Relaxed structures: Pm-3m TiTc(100) on Fm-3m CaTe(100)

2 cells of TiTc(100) on 1 of CaTe(100), with [01-1] along [011]; the film is strained by +3.0% and +3.0% in the plane and −1.9% along its normal. The learned potential PET-MAD placed the film on the substrate, for up to three pairs of terminations. DFT then relaxed up to 6 Å on each side of the interface, with the rest of the substrate held and the rest of the film rigid, and the same atoms of each slab alone.

The interface (6 Ca, 8 Tc, 6 Te and 8 Ti atoms), relaxed in r2SCAN+rVV10:
28
Lattice="4.497 0 0 0 4.497 0 0 0 43.2" pbc="T T F"
Te 0.003 4.496 7.487
Ca 2.253 2.248 7.651
Ca 0.007 0.003 10.692
Te 2.251 2.25 10.744
Te 0 0 13.897
Ca 2.248 2.248 13.897
Ca 0 0 17.077
Te 2.248 2.248 17.077
Te 0 4.495 20.216
Ca 2.248 2.247 20.287
Ca 4.496 4.492 23.31
Te 2.248 2.243 23.709
Tc 4.496 2.242 25.389
Tc 2.248 4.492 25.388
Ti 4.496 4.492 26.778
Ti 2.247 2.243 26.854
Tc 4.497 2.243 28.339
Tc 2.248 4.492 28.339
Ti 2.248 2.243 29.836
Ti 0 4.492 29.831
Tc 0.001 2.244 31.369
Tc 2.249 4.492 31.369
Ti 2.252 2.244 32.825
Ti 0.003 4.492 32.825
Tc 0.003 2.241 34.472
Tc 2.251 4.49 34.472
Ti 2.253 2.236 35.709
Ti 0.004 4.485 35.709

The strained slab of Pm-3m TiTc(100) alone (8 Tc and 8 Ti atoms), relaxed in r2SCAN+rVV10:
16
Lattice="4.497 0 0 0 4.497 0 0 0 24" pbc="T T F"
Tc 4.069 2.255 6.897
Tc 2.683 4.472 6.897
Ti 2.204 2.238 8.378
Ti 0.051 4.488 8.378
Tc 4.477 2.239 9.826
Tc 2.276 4.486 9.826
Ti 2.243 2.237 11.356
Ti 0.014 4.487 11.356
Tc 0.004 2.236 12.876
Tc 2.252 4.485 12.876
Ti 2.255 2.237 14.331
Ti 0.006 4.485 14.331
Tc 0.006 2.234 15.979
Tc 2.254 4.483 15.979
Ti 2.256 2.229 17.216
Ti 0.008 4.478 17.216

The interface (6 Ca, 8 Tc, 6 Te and 8 Ti atoms), relaxed in r2SCAN+rVV10:
28
Lattice="4.497 0 0 0 4.497 0 0 0 43.2" pbc="T T F"
Te 0.003 4.496 7.284
Ca 2.253 2.248 7.448
Ca 0.007 0.003 10.489
Te 2.251 2.25 10.541
Te 0 0 13.694
Ca 2.248 2.248 13.694
Ca 0 0 16.874
Te 2.248 2.248 16.874
Te 4.496 0 20.026
Ca 2.247 2.248 20.049
Ca 4.495 4.496 23.078
Te 2.247 2.248 23.511
Ti 4.495 2.247 25.713
Ti 2.246 4.496 25.713
Tc 4.494 0.003 26.982
Tc 2.246 2.251 27.032
Ti 2.245 0.003 28.636
Ti 4.494 2.252 28.636
Tc 4.493 0.007 30.097
Tc 2.244 2.255 30.099
Ti 2.243 0.009 31.608
Ti 4.492 2.258 31.608
Tc 4.496 0.012 33.145
Tc 2.248 2.26 33.145
Ti 2.249 0.012 34.68
Ti 0 2.26 34.68
Tc 0.001 0.015 35.921
Tc 2.249 2.263 35.921

The strained slab of Pm-3m TiTc(100) alone (8 Tc and 8 Ti atoms), relaxed in r2SCAN+rVV10:
16
Lattice="4.497 0 0 0 4.497 0 0 0 24" pbc="T T F"
Ti 2.241 0.008 6.894
Ti 4.489 2.256 6.894
Tc 4.489 0.011 8.167
Tc 2.241 2.259 8.167
Ti 2.241 0.011 9.802
Ti 4.489 2.26 9.802
Tc 4.488 0.013 11.265
Tc 2.24 2.261 11.265
Ti 2.238 0.014 12.774
Ti 4.487 2.262 12.774
Tc 4.491 0.016 14.311
Tc 2.243 2.265 14.311
Ti 2.244 0.016 15.846
Ti 4.492 2.265 15.846
Tc 4.493 0.019 17.087
Tc 2.244 2.268 17.087
